Relaxed structures from a DFT study of B in place of Al paired with Sc in place of Al at the 180° domain wall on (11-20) in wurtzite AlN

They can include metastable forms and reference structures, such as a clean host or a free molecule. Learned potentials proposed many of the starting structures, and made any amorphous part.

The defect with the wall at one place (Al118BN120Sc), relaxed in r2SCAN+rVV10:
240
Lattice="9.9454 0 0 0 10.7515 0 -0.0003 2.6871 23.3518" pbc="T T T"
N 2.796 2.968 0.811
Al 4.712 2.979 0.816
N 7.769 2.966 0.809
Al 9.685 2.979 0.813
N 0.309 4.744 0.808
Al 2.224 4.732 0.816
N 5.283 4.743 0.812
Al 7.198 4.73 0.816
N 2.796 8.345 0.811
N 7.769 8.342 0.81
Al 4.712 8.356 0.816
Al 9.684 8.355 0.812
N 0.306 10.121 0.8
Al 2.222 10.108 0.813
N 5.285 10.12 0.81
Al 7.2 10.106 0.814
N 2.806 0.275 2.341
Al 4.698 0.273 2.337
N 7.78 0.275 2.341
Al 9.671 0.274 2.333
N 0.321 2.059 2.339
Al 2.212 2.061 2.338
N 5.293 2.059 2.343
Al 7.184 2.061 2.337
Al 4.698 5.649 2.339
Al 9.671 5.65 2.337
N 2.807 5.651 2.343
N 7.78 5.651 2.343
N 0.321 7.436 2.341
Al 2.212 7.438 2.338
N 5.293 7.436 2.344
Al 7.184 7.437 2.338
N 2.803 2.958 3.893
Al 4.701 2.96 3.894
N 7.775 2.958 3.892
Al 9.673 2.96 3.888
N 0.316 4.753 3.892
Al 2.214 4.75 3.893
N 5.289 4.753 3.895
Al 7.187 4.751 3.893
N 2.803 8.334 3.894
Al 4.701 8.336 3.894
N 7.776 8.334 3.893
Al 9.673 8.336 3.892
N 0.317 10.129 3.889
Al 2.214 10.126 3.892
N 5.289 10.129 3.894
Al 7.187 10.126 3.893
N 0.322 2.059 5.435
Al 2.212 2.061 5.447
N 5.293 2.06 5.444
Al 7.184 2.062 5.446
Al 4.698 5.65 5.45
N 2.807 5.651 5.444
N 7.78 5.652 5.444
Al 9.671 5.651 5.447
N 0.321 7.436 5.442
Al 2.212 7.437 5.449
N 5.294 7.436 5.446
Al 7.185 7.438 5.449
N 2.808 11.026 5.444
Al 4.699 11.025 5.45
N 7.78 11.027 5.444
Al 9.672 11.025 5.445
N 2.797 2.966 6.977
Al 4.712 2.979 6.972
N 7.767 2.969 6.972
Al 9.683 2.982 6.957
N 0.311 4.745 6.974
Al 2.226 4.73 6.972
N 5.282 4.744 6.979
Al 7.197 4.732 6.972
N 2.797 8.342 6.978
N 7.769 8.343 6.978
Al 4.713 8.355 6.974
Al 9.684 8.354 6.971
N 0.311 10.118 6.973
Al 2.226 10.106 6.972
N 5.284 10.12 6.979
Al 7.2 10.108 6.973
Al 2.898 2.042 8.613
Al 7.876 2.046 8.61
N 4.813 2.056 8.61
N 9.792 2.059 8.583
Al 0.412 5.665 8.612
N 2.327 5.652 8.61
Al 5.385 5.666 8.616
N 7.301 5.654 8.61
Al 2.9 7.417 8.615
N 4.815 7.43 8.611
Al 7.871 7.418 8.615
N 9.787 7.428 8.606
Al 0.41 11.044 8.609
N 2.327 11.03 8.61
Al 5.387 11.044 8.617
N 7.303 11.033 8.611
Al 0.427 2.956 10.114
N 2.322 2.959 10.147
Al 5.4 2.965 10.135
N 7.285 2.968 10.136
Al 2.91 4.749 10.14
N 4.8 4.749 10.145
Al 7.887 4.752 10.14
N 9.781 4.752 10.149
Al 0.43 8.339 10.128
N 2.32 8.337 10.142
Al 5.397 8.337 10.139
N 7.287 8.337 10.142
Al 2.914 10.123 10.136
N 4.803 10.123 10.143
Al 7.887 10.12 10.137
N 9.777 10.111 10.129
N 9.738 1.996 11.588
Al 7.863 2.041 11.674
Al 2.935 2.058 11.697
N 4.839 2.061 11.699
Al 0.425 5.69 11.69
N 2.327 5.651 11.699
Al 5.395 5.654 11.693
N 7.285 5.657 11.687
Al 2.908 7.446 11.701
N 4.806 7.447 11.7
Al 7.884 7.448 11.698
N 9.782 7.48 11.693
Al 0.426 10.999 11.681
N 2.327 11.019 11.697
Al 5.396 11.011 11.7
N 7.286 11.002 11.698
Al 2.937 4.758 13.249
N 9.728 4.902 13.246
Al 5.408 2.95 13.268
N 7.365 2.945 13.278
Sc 0.344 2.956 13.315
N 2.41 2.96 13.252
N 4.84 4.753 13.252
Al 7.854 4.789 13.255
Al 0.416 8.343 13.273
N 2.315 8.336 13.257
Al 5.398 8.333 13.256
N 7.301 8.334 13.261
Al 2.904 10.128 13.258
N 4.805 10.126 13.258
Al 7.882 10.134 13.262
N 9.785 10.167 13.286
Al 2.876 2.064 14.833
N 4.788 2.063 14.823
Al 0.423 5.627 14.834
N 2.316 5.64 14.799
Al 5.387 5.638 14.825
N 7.29 5.639 14.836
Al 2.906 7.432 14.806
N 4.805 7.432 14.805
Al 7.881 7.432 14.817
N 9.779 7.427 14.834
N 2.318 11.017 14.815
Al 5.39 11.024 14.811
N 7.294 11.027 14.815
Al 7.894 2.061 14.892
Al 0.426 11.03 14.886
N 9.799 2.084 15.138
B 0.437 2.913 16.399
N 2.112 2.944 16.361
Al 5.372 2.959 16.367
N 7.241 2.963 16.377
N 9.841 4.542 16.355
Al 2.836 4.719 16.356
N 4.749 4.73 16.356
Al 7.916 4.702 16.359
Al 0.428 8.318 16.373
N 2.324 8.327 16.358
Al 5.391 8.329 16.358
N 7.286 8.332 16.361
Al 2.913 10.118 16.362
N 4.809 10.122 16.359
Al 7.878 10.118 16.365
N 9.771 10.092 16.384
N 9.848 2.162 17.777
Al 2.845 2.068 17.895
N 4.754 2.065 17.897
Al 7.919 2.086 17.88
Al 0.421 5.581 17.895
N 2.311 5.636 17.91
Al 5.387 5.63 17.894
N 7.297 5.628 17.89
Al 2.907 7.424 17.906
N 4.806 7.425 17.904
Al 7.879 7.421 17.901
N 9.778 7.388 17.896
N 2.312 11.017 17.903
Al 5.39 11.036 17.904
N 7.3 11.046 17.903
Al 0.422 11.057 17.878
N 7.296 2.95 19.441
Al 0.429 2.976 19.419
Al 5.388 2.952 19.441
Al 0.418 8.33 19.436
Al 5.397 8.332 19.448
N 7.297 8.333 19.447
Al 2.907 10.123 19.448
N 4.808 10.125 19.45
Al 7.881 10.13 19.446
N 9.779 10.142 19.432
N 2.318 2.963 19.46
Al 2.913 4.748 19.456
N 4.81 4.747 19.455
Al 7.876 4.745 19.452
N 9.77 4.749 19.463
N 2.317 8.332 19.45
Al 5.398 5.649 21.007
Al 0.425 5.653 21.004
N 2.317 5.652 21.003
N 7.287 5.651 21
Al 2.91 7.437 21.006
N 4.802 7.435 21.001
Al 7.885 7.437 21.005
N 9.775 7.441 20.997
Al 0.427 11.025 20.995
N 2.317 11.025 21
Al 5.398 11.022 21.006
N 7.288 11.023 21
Al 2.913 12.81 21.004
N 4.804 12.808 20.999
Al 7.884 12.809 20.997
N 9.775 12.81 20.969
Al 0.41 2.977 22.51
N 2.326 2.966 22.529
Al 5.386 2.978 22.524
N 7.303 2.964 22.527
Al 2.897 4.73 22.528
N 4.813 4.741 22.533
Al 7.872 4.729 22.525
N 9.786 4.742 22.529
N 2.327 8.343 22.533
N 7.299 8.342 22.532
Al 0.412 8.357 22.524
Al 5.384 8.354 22.528
Al 2.898 10.107 22.527
N 4.813 10.118 22.533
Al 7.87 10.105 22.526
N 9.786 10.122 22.526

The defect with the wall at one place (Al118BN120Sc), relaxed in r2SCAN+rVV10:
240
Lattice="9.9454 0 0 0 10.7515 0 -0.0003 2.6871 23.3518" pbc="T T T"
N 2.797 2.97 0.818
Al 4.713 2.981 0.823
N 7.773 2.966 0.816
Al 9.69 2.981 0.815
N 0.308 4.747 0.789
Al 2.224 4.735 0.816
N 5.287 4.744 0.816
Al 7.202 4.731 0.82
N 2.799 8.342 0.816
N 7.773 8.341 0.816
Al 4.715 8.355 0.822
Al 9.688 8.353 0.818
N 0.313 10.116 0.812
Al 2.229 10.107 0.821
N 5.285 10.119 0.817
Al 7.2 10.105 0.821
N 2.813 0.274 2.348
Al 4.703 0.274 2.345
N 7.78 0.274 2.348
Al 9.67 0.276 2.334
N 0.323 2.047 2.335
Al 2.213 2.057 2.343
N 5.297 2.06 2.349
Al 7.186 2.06 2.342
Al 9.673 5.644 2.32
N 2.815 5.657 2.342
Al 4.701 5.653 2.341
Al 2.213 7.44 2.346
Al 7.19 7.438 2.346
N 7.778 5.648 2.353
N 0.319 7.44 2.355
N 5.3 7.438 2.351
N 0.362 4.684 3.794
N 2.814 2.939 3.905
Al 4.704 2.947 3.906
Al 9.674 2.935 3.887
N 7.773 2.956 3.903
Al 2.237 4.73 3.88
N 5.261 4.749 3.905
Al 7.165 4.747 3.902
N 2.815 8.345 3.893
Al 4.705 8.343 3.899
N 7.773 8.339 3.905
Al 9.675 8.379 3.896
Al 2.216 10.137 3.904
N 5.294 10.135 3.906
Al 7.192 10.135 3.907
N 0.318 10.168 3.899
N 0.315 2.103 5.492
Al 2.218 2.071 5.468
N 5.295 2.062 5.464
Al 7.196 2.065 5.464
N 2.735 5.633 5.484
Al 4.692 5.638 5.474
N 7.69 5.648 5.459
Sc 9.756 5.644 5.521
N 5.26 7.441 5.458
Al 7.163 7.446 5.455
Al 2.246 7.477 5.461
N 0.372 7.59 5.452
N 2.799 11.022 5.467
Al 4.702 11.021 5.462
N 7.785 11.024 5.463
Al 9.684 11.031 5.479
N 2.806 2.963 7.021
Al 4.71 2.961 7.017
N 7.781 2.953 7.021
N 5.313 4.751 7.029
Al 7.224 4.752 7.039
N 2.81 8.327 7.042
Al 4.713 8.326 7.031
N 7.784 8.328 7.005
Al 9.677 8.315 7.039
N 0.321 10.115 7.04
Al 2.219 10.12 7.023
N 5.295 10.12 7.011
Al 7.194 10.12 7.011
Al 9.674 2.967 7.092
Al 2.206 4.749 7.098
N 0.3 4.772 7.344
N 0.328 2.028 8.59
Al 2.222 2.055 8.571
N 5.291 2.058 8.565
Al 7.187 2.054 8.568
Al 4.728 5.647 8.573
N 7.987 5.632 8.567
B 9.663 5.602 8.605
N 2.859 5.651 8.583
N 0.259 7.23 8.562
Al 2.184 7.39 8.565
N 5.351 7.418 8.562
Al 7.264 7.407 8.562
N 2.814 11.02 8.567
Al 4.708 11.017 8.563
N 7.776 11.015 8.565
Al 9.672 11.005 8.579
N 0.252 4.85 9.983
N 2.799 2.982 10.109
Al 4.71 2.972 10.11
N 7.787 2.954 10.109
Al 9.677 2.993 10.084
Al 2.181 4.774 10.086
N 5.346 4.753 10.103
Al 7.255 4.756 10.101
N 2.804 8.316 10.096
Al 4.713 8.318 10.1
N 7.789 8.325 10.116
Al 9.679 8.269 10.101
N 0.322 10.076 10.102
Al 2.221 10.109 10.107
N 5.294 10.113 10.11
Al 7.193 10.112 10.112
N 0.321 2.079 11.638
N 2.804 5.638 11.647
Al 4.712 5.64 11.647
Al 9.671 5.664 11.625
Al 9.682 11.018 11.642
Al 2.219 2.067 11.652
N 5.292 2.062 11.656
Al 7.193 2.06 11.654
N 7.782 5.651 11.666
N 0.33 7.437 11.67
Al 2.224 7.433 11.658
N 5.29 7.435 11.661
Al 7.187 7.436 11.662
N 2.803 11.021 11.653
Al 4.703 11.02 11.654
N 7.783 11.02 11.656
N 2.812 2.96 13.206
Al 4.702 2.959 13.212
N 7.783 2.961 13.206
Al 9.673 2.961 13.201
N 0.324 4.747 13.175
Al 2.216 4.745 13.203
N 5.296 4.745 13.205
Al 7.187 4.747 13.21
N 2.813 8.339 13.206
Al 4.702 8.337 13.213
N 7.783 8.34 13.209
Al 9.675 8.341 13.21
N 0.325 10.129 13.203
Al 2.215 10.125 13.211
N 5.298 10.123 13.207
Al 7.189 10.125 13.212
Al 2.229 2.042 14.732
Al 7.202 2.043 14.733
N 0.314 2.058 14.732
N 5.287 2.054 14.739
N 2.797 5.652 14.733
Al 4.714 5.666 14.73
N 7.774 5.654 14.735
Al 9.689 5.665 14.716
N 0.314 7.431 14.735
Al 2.228 7.417 14.731
N 5.287 7.429 14.739
Al 7.203 7.418 14.734
N 2.8 11.03 14.738
Al 4.716 11.042 14.734
N 7.773 11.032 14.739
Al 9.688 11.046 14.73
Al 0.416 2.979 16.37
N 2.331 2.965 16.368
Al 5.389 2.98 16.375
N 7.304 2.968 16.369
Al 2.9 4.73 16.372
N 4.816 4.743 16.368
Al 7.878 4.732 16.371
N 9.794 4.744 16.358
N 2.331 8.341 16.367
N 7.304 8.343 16.369
Al 0.415 8.354 16.371
Al 5.389 8.354 16.374
Al 2.902 10.106 16.374
N 4.817 10.118 16.37
Al 7.876 10.107 16.374
N 9.791 10.12 16.366
Al 2.916 2.061 17.896
N 4.807 2.06 17.901
Al 7.888 2.061 17.896
N 9.779 2.06 17.898
Al 0.429 5.649 17.891
Al 5.402 5.648 17.895
N 2.32 5.65 17.899
N 7.294 5.65 17.899
Al 2.916 7.436 17.895
N 4.807 7.435 17.901
Al 7.888 7.437 17.896
N 9.779 7.435 17.897
Al 0.429 11.025 17.895
N 2.32 11.026 17.901
Al 5.402 11.025 17.897
N 7.293 11.027 17.901
Al 0.427 2.96 19.45
N 9.784 4.752 19.447
Al 0.427 8.336 19.446
N 2.325 8.334 19.449
N 9.784 10.129 19.45
N 2.325 2.958 19.451
Al 5.399 2.96 19.452
N 7.297 2.958 19.452
Al 7.886 4.75 19.45
Al 2.913 4.75 19.451
N 4.811 4.752 19.451
Al 5.399 8.336 19.452
N 7.297 8.333 19.451
Al 2.913 10.126 19.451
N 4.811 10.128 19.453
Al 7.886 10.126 19.451
Al 0.428 5.649 21.003
Al 5.401 5.649 21.008
N 7.292 5.65 21.002
N 2.32 5.651 21.002
Al 2.916 7.437 21.004
N 4.807 7.435 21.002
Al 7.887 7.436 21.005
N 9.778 7.435 20.993
Al 0.429 11.026 21.005
N 2.32 11.027 21.002
Al 5.402 11.025 21.008
N 7.293 11.026 21.002
Al 2.915 12.813 21.007
N 4.806 12.812 21.003
Al 7.888 12.813 21.007
N 9.779 12.812 21
Al 0.415 2.978 22.529
N 2.331 2.967 22.536
Al 5.387 2.979 22.532
N 7.303 2.966 22.536
Al 2.9 4.732 22.531
N 4.816 4.744 22.537
Al 7.874 4.73 22.53
N 9.789 4.742 22.531
N 2.333 8.344 22.53
N 7.303 8.341 22.535
Al 0.417 8.357 22.515
Al 5.388 8.355 22.53
Al 2.902 10.108 22.53
N 4.818 10.12 22.537
Al 7.874 10.106 22.529
N 9.789 10.12 22.532

The defect with the wall at one place (Al118BN120Sc), relaxed in r2SCAN+rVV10:
240
Lattice="9.9454 0 0 0 10.7515 0 -0.0003 2.6871 23.3518" pbc="T T T"
N 2.796 2.968 0.811
Al 4.711 2.98 0.816
N 7.769 2.967 0.81
Al 9.684 2.98 0.814
N 0.308 4.744 0.806
Al 2.224 4.732 0.815
N 5.283 4.744 0.81
Al 7.198 4.731 0.815
N 2.796 8.344 0.811
N 7.768 8.343 0.808
Al 4.711 8.356 0.815
Al 9.684 8.355 0.811
N 0.309 10.12 0.81
Al 2.224 10.107 0.816
N 5.282 10.12 0.811
Al 7.198 10.107 0.816
N 2.806 0.275 2.344
Al 4.697 0.274 2.339
N 7.779 0.276 2.343
Al 9.67 0.275 2.338
N 0.32 2.061 2.342
Al 2.212 2.062 2.34
N 5.293 2.061 2.344
Al 7.184 2.062 2.339
Al 4.698 5.649 2.338
Al 9.671 5.649 2.336
N 2.807 5.65 2.343
N 7.779 5.651 2.343
N 0.321 7.435 2.336
Al 2.212 7.437 2.338
N 5.293 7.436 2.342
Al 7.183 7.437 2.336
N 2.802 2.957 3.896
Al 4.7 2.961 3.895
N 7.775 2.959 3.894
Al 9.673 2.96 3.893
N 0.315 4.753 3.892
Al 2.213 4.75 3.894
N 5.29 4.753 3.894
Al 7.189 4.752 3.895
N 2.802 8.334 3.894
Al 4.699 8.337 3.892
N 7.775 8.335 3.889
Al 9.673 8.337 3.883
N 0.315 10.129 3.892
Al 2.212 10.126 3.895
N 5.288 10.129 3.895
Al 7.186 10.127 3.893
N 0.32 2.056 5.443
N 5.292 2.059 5.446
Al 7.183 2.062 5.448
N 2.808 5.652 5.443
Al 4.698 5.65 5.448
N 7.781 5.653 5.449
N 0.322 7.44 5.428
N 5.291 7.436 5.441
Al 7.179 7.439 5.442
N 2.803 11.022 5.448
Al 4.693 11.026 5.449
N 7.78 11.028 5.443
Al 9.671 11.023 5.45
Al 2.211 2.059 5.451
Al 9.674 5.653 5.451
Al 2.214 7.439 5.452
Al 9.662 8.353 6.946
N 2.8 2.962 6.979
Al 4.712 2.977 6.975
N 7.767 2.967 6.975
Al 9.684 2.984 6.963
N 0.325 4.732 6.965
Al 2.236 4.727 6.97
N 5.277 4.743 6.978
Al 7.193 4.729 6.973
N 2.809 8.336 6.985
Al 4.727 8.357 6.973
N 7.744 8.354 6.97
N 0.308 10.12 6.988
Al 2.228 10.1 6.981
N 5.275 10.128 6.98
Al 7.189 10.12 6.971
N 9.744 7.354 8.51
Al 2.897 2.052 8.623
N 4.813 2.066 8.62
Al 7.876 2.057 8.62
N 9.793 2.1 8.611
Al 0.418 5.635 8.605
N 2.339 5.647 8.614
N 7.291 5.633 8.619
Al 5.384 5.653 8.622
Al 2.932 7.409 8.619
N 4.855 7.431 8.612
Al 7.848 7.399 8.592
N 2.334 11.034 8.615
N 7.29 11.047 8.605
Al 0.415 11.089 8.608
Al 5.383 11.054 8.615
N 2.41 8.336 10.149
Al 2.941 10.13 10.141
N 4.836 10.127 10.15
Al 7.857 10.163 10.147
N 9.724 10.276 10.143
Al 0.421 2.969 10.17
N 2.312 2.962 10.157
Al 5.403 2.96 10.152
N 7.299 2.962 10.16
Al 2.909 4.748 10.153
N 4.803 4.747 10.158
Al 7.887 4.756 10.157
N 9.783 4.785 10.187
Sc 0.351 8.336 10.203
Al 5.413 8.33 10.161
N 7.359 8.326 10.175
Al 2.908 2.055 11.704
N 4.806 2.057 11.702
Al 7.882 2.055 11.716
N 9.78 2.051 11.731
N 2.32 5.64 11.711
Al 5.392 5.65 11.71
N 7.296 5.652 11.711
Al 2.877 7.439 11.731
N 4.788 7.44 11.718
Al 0.424 11.002 11.73
N 2.317 11.014 11.694
Al 5.388 11.014 11.722
N 7.29 11.014 11.731
Al 0.428 5.656 11.784
Al 7.896 7.438 11.786
N 9.802 7.462 12.03
Al 0.428 2.942 13.27
N 2.325 2.951 13.255
Al 5.392 2.953 13.254
N 7.286 2.957 13.257
Al 2.914 4.742 13.258
N 4.81 4.746 13.256
Al 7.878 4.743 13.261
N 9.772 4.717 13.28
B 0.438 8.29 13.293
N 2.113 8.32 13.258
Al 5.373 8.334 13.262
N 7.242 8.339 13.272
N 9.842 9.917 13.251
Al 2.837 10.095 13.252
N 4.749 10.106 13.252
Al 7.916 10.078 13.255
N 9.848 7.537 14.672
Al 2.907 2.048 14.802
N 4.806 2.049 14.801
Al 7.88 2.045 14.797
N 9.778 2.013 14.793
N 2.313 5.641 14.799
Al 0.423 5.681 14.775
Al 5.391 5.661 14.8
N 7.301 5.67 14.799
Al 2.846 7.443 14.79
N 4.755 7.441 14.793
Al 7.919 7.461 14.775
Al 0.421 10.957 14.79
N 2.311 11.012 14.806
Al 5.387 11.006 14.79
N 7.296 11.004 14.786
Al 0.418 2.954 16.334
N 2.317 2.956 16.346
Al 5.397 2.956 16.346
N 7.297 2.958 16.343
Al 2.907 4.748 16.346
N 4.808 4.749 16.345
Al 7.881 4.755 16.343
N 9.779 4.766 16.328
Al 5.388 8.327 16.338
N 7.296 8.326 16.336
Al 0.429 8.351 16.316
Al 7.876 10.121 16.349
N 2.317 8.339 16.356
Al 2.912 10.124 16.353
N 4.81 10.122 16.35
N 9.77 10.124 16.359
Al 2.907 2.064 17.899
N 4.806 2.062 17.898
Al 7.881 2.064 17.898
N 9.778 2.068 17.894
Al 0.423 5.646 17.889
N 2.321 5.645 17.898
Al 5.394 5.644 17.899
N 7.292 5.644 17.898
Al 2.909 7.437 17.897
N 4.808 7.436 17.896
Al 7.88 7.436 17.89
N 9.779 7.438 17.867
Al 0.421 11.026 17.897
N 2.32 11.024 17.9
Al 5.394 11.022 17.9
N 7.291 11.023 17.898
Al 0.422 2.961 19.445
Al 5.395 2.958 19.449
N 7.293 2.958 19.45
Al 2.908 4.75 19.448
Al 7.881 4.75 19.447
N 9.779 4.754 19.444
Al 0.42 8.334 19.431
N 2.318 8.332 19.448
Al 5.396 8.334 19.445
N 7.295 8.332 19.444
Al 2.908 10.125 19.449
Al 7.882 10.126 19.446
N 9.779 10.127 19.447
N 2.32 2.958 19.451
N 4.806 4.75 19.451
N 4.806 10.125 19.451
Al 0.425 5.65 21
Al 5.398 5.649 21.004
N 7.289 5.65 20.998
N 2.316 5.65 20.999
Al 2.911 7.436 21.003
N 4.802 7.435 20.998
Al 7.885 7.436 21
N 9.775 7.436 20.988
Al 0.425 11.024 21.002
N 2.316 11.026 21
Al 5.397 11.024 21.004
N 7.288 11.025 20.998
Al 2.911 12.812 21.005
N 4.802 12.81 21
Al 7.884 12.811 21.004
N 9.775 12.811 20.997
Al 0.411 2.979 22.525
N 2.327 2.967 22.532
Al 5.384 2.979 22.527
N 7.299 2.966 22.531
Al 2.897 4.731 22.527
N 4.813 4.743 22.532
Al 7.87 4.73 22.525
N 9.785 4.744 22.528
N 2.326 8.342 22.53
N 7.3 8.341 22.529
Al 0.411 8.354 22.52
Al 5.384 8.354 22.525
Al 2.897 10.106 22.526
N 4.813 10.118 22.532
Al 7.87 10.105 22.524
N 9.785 10.118 22.528

The defect with the wall at one place (Al118BN120Sc), relaxed in r2SCAN+rVV10:
240
Lattice="9.9454 0 0 0 10.7515 0 -0.0003 2.6871 23.3518" pbc="T T T"
N 2.797 2.968 0.811
Al 4.712 2.98 0.817
N 7.77 2.967 0.81
Al 9.685 2.98 0.813
N 0.31 4.743 0.805
Al 2.225 4.732 0.815
N 5.284 4.744 0.811
Al 7.199 4.731 0.815
N 2.798 8.344 0.81
N 7.769 8.343 0.808
Al 4.713 8.356 0.817
Al 9.685 8.356 0.809
N 0.31 10.12 0.808
Al 2.226 10.108 0.816
N 5.284 10.12 0.812
Al 7.199 10.107 0.815
N 2.808 0.276 2.344
Al 4.698 0.275 2.339
N 7.781 0.276 2.341
Al 9.672 0.275 2.335
N 0.322 2.061 2.34
Al 2.213 2.062 2.339
N 5.294 2.061 2.345
Al 7.185 2.062 2.337
Al 4.699 5.65 2.339
Al 9.672 5.65 2.333
N 2.808 5.651 2.342
N 7.781 5.651 2.342
N 0.323 7.435 2.331
Al 2.214 7.438 2.336
N 5.294 7.436 2.345
Al 7.184 7.437 2.335
N 2.804 2.959 3.895
Al 4.702 2.96 3.898
N 7.777 2.959 3.892
Al 9.675 2.959 3.892
N 0.318 4.751 3.887
Al 2.216 4.752 3.895
N 5.291 4.753 3.896
Al 7.19 4.752 3.895
N 2.808 8.336 3.89
Al 4.704 8.336 3.898
N 7.776 8.335 3.889
Al 9.674 8.337 3.877
N 0.318 10.128 3.888
Al 2.217 10.127 3.897
N 5.29 10.129 3.895
Al 7.188 10.128 3.892
N 0.318 2.059 5.441
Al 2.216 2.062 5.447
Al 7.186 2.062 5.442
N 2.805 5.647 5.447
Al 4.703 5.649 5.447
N 7.781 5.649 5.447
Al 9.681 5.65 5.437
N 0.323 7.443 5.414
Al 2.22 7.442 5.441
Al 7.19 7.439 5.442
Al 4.699 11.023 5.446
N 7.778 11.022 5.442
Al 9.676 11.021 5.439
N 5.289 2.065 5.451
N 5.293 7.441 5.453
N 2.802 11.021 5.45
N 2.809 2.959 7.001
Al 4.697 2.965 7.006
N 7.778 2.964 6.992
Al 9.67 2.961 6.988
N 0.328 4.729 6.978
Al 2.218 4.746 7.002
Al 7.185 4.749 6.998
N 5.295 4.752 7.002
N 2.819 8.34 6.997
Al 4.709 8.338 7.014
N 7.784 8.34 6.995
Al 9.676 8.335 6.963
N 0.319 10.132 7.004
Al 2.216 10.127 7.013
N 5.292 10.125 6.998
Al 7.18 10.125 6.993
N 0.329 7.363 8.416
Al 2.221 2.049 8.535
N 0.304 2.093 8.533
N 5.282 2.068 8.54
Al 7.192 2.06 8.524
N 2.811 5.648 8.532
N 7.775 5.638 8.534
Al 9.689 5.628 8.505
Al 4.724 5.668 8.537
Al 2.227 7.409 8.513
N 5.32 7.435 8.55
Al 7.23 7.412 8.53
N 2.808 11.036 8.54
Al 4.725 11.049 8.53
N 7.739 11.043 8.516
Al 9.659 11.091 8.511
N 2.365 8.329 10.146
Al 0.405 2.989 10.196
N 2.321 2.97 10.176
Al 5.389 2.981 10.181
N 7.311 2.968 10.175
Al 2.897 4.734 10.177
N 4.817 4.746 10.177
Al 7.872 4.742 10.187
N 9.791 4.787 10.206
Sc 0.256 8.337 10.22
Al 5.406 8.344 10.191
N 7.41 8.325 10.194
Al 2.913 10.097 10.168
N 4.848 10.115 10.166
Al 7.842 10.161 10.175
N 9.739 10.28 10.168
Al 2.909 2.053 11.697
N 4.8 2.055 11.702
Al 7.885 2.056 11.711
N 9.777 2.051 11.735
N 2.315 5.642 11.713
Al 5.388 5.655 11.707
N 7.286 5.656 11.716
Al 2.857 7.441 11.713
N 4.774 7.442 11.716
Al 0.431 11.006 11.731
N 2.317 11.016 11.696
Al 5.383 11.016 11.718
N 7.28 11.022 11.735
Al 0.429 5.655 11.786
Al 7.896 7.431 11.805
N 9.796 7.449 12.054
Al 0.428 2.942 13.274
N 2.325 2.95 13.255
Al 5.39 2.955 13.256
N 7.284 2.956 13.257
Al 2.913 4.742 13.26
N 4.808 4.748 13.257
Al 7.877 4.741 13.265
N 9.77 4.715 13.284
B 0.436 8.286 13.301
N 2.11 8.319 13.257
Al 5.364 8.336 13.265
N 7.235 8.341 13.278
N 9.839 9.918 13.254
Al 2.835 10.094 13.256
N 4.746 10.108 13.253
Al 7.915 10.08 13.258
N 9.846 7.538 14.681
Al 2.906 2.048 14.802
N 4.805 2.05 14.801
Al 7.878 2.046 14.797
N 9.777 2.012 14.795
N 2.31 5.641 14.8
Al 0.42 5.682 14.777
Al 5.388 5.661 14.801
N 7.299 5.672 14.801
Al 2.842 7.443 14.789
N 4.752 7.441 14.794
Al 7.917 7.463 14.781
Al 0.419 10.956 14.792
N 2.309 11.012 14.807
Al 5.385 11.007 14.79
N 7.295 11.005 14.787
Al 0.417 2.954 16.335
N 2.315 2.957 16.347
Al 5.395 2.956 16.346
N 7.295 2.959 16.343
Al 2.905 4.748 16.347
N 4.806 4.749 16.346
Al 7.88 4.755 16.345
N 9.777 4.766 16.33
Al 5.386 8.328 16.34
N 7.294 8.327 16.339
Al 0.428 8.352 16.32
N 2.317 8.339 16.357
Al 2.911 10.124 16.354
N 4.808 10.122 16.351
Al 7.874 10.122 16.351
N 9.768 10.125 16.361
Al 2.906 2.064 17.9
N 4.805 2.063 17.899
Al 7.88 2.064 17.898
N 9.777 2.069 17.895
Al 0.422 5.647 17.89
N 2.32 5.645 17.898
Al 5.393 5.644 17.9
N 7.291 5.645 17.899
Al 2.908 7.437 17.898
N 4.807 7.436 17.897
Al 7.879 7.436 17.892
N 9.777 7.438 17.87
Al 0.421 11.027 17.898
N 2.319 11.024 17.901
Al 5.393 11.022 17.901
N 7.29 11.024 17.899
Al 0.422 2.962 19.446
Al 5.394 2.959 19.449
Al 2.908 4.75 19.449
Al 7.881 4.75 19.448
N 9.779 4.754 19.445
Al 0.42 8.334 19.433
N 2.318 8.333 19.448
Al 5.396 8.334 19.446
N 7.294 8.333 19.446
Al 2.907 10.125 19.449
Al 7.881 10.126 19.447
N 9.779 10.127 19.448
N 2.319 2.959 19.451
N 7.292 2.958 19.45
N 4.806 4.75 19.452
N 4.806 10.126 19.451
Al 0.425 5.65 21.001
Al 5.398 5.649 21.005
N 2.316 5.651 21
N 7.289 5.65 20.999
Al 2.911 7.436 21.003
N 4.802 7.435 20.998
Al 7.885 7.436 21.001
N 9.775 7.436 20.989
Al 0.425 11.024 21.002
N 2.316 11.026 21
Al 5.397 11.024 21.005
N 7.288 11.026 20.998
Al 2.911 12.812 21.005
N 4.802 12.81 21.001
Al 7.884 12.812 21.004
N 9.775 12.811 20.997
Al 0.412 2.98 22.524
N 2.328 2.968 22.532
Al 5.384 2.979 22.527
N 7.299 2.966 22.531
Al 2.898 4.731 22.527
N 4.814 4.743 22.533
Al 7.87 4.73 22.525
N 9.786 4.744 22.528
N 2.327 8.343 22.53
N 7.3 8.341 22.529
Al 0.412 8.354 22.52
Al 5.384 8.354 22.526
Al 2.899 10.107 22.527
N 4.814 10.118 22.533
Al 7.87 10.105 22.524
N 9.785 10.118 22.526
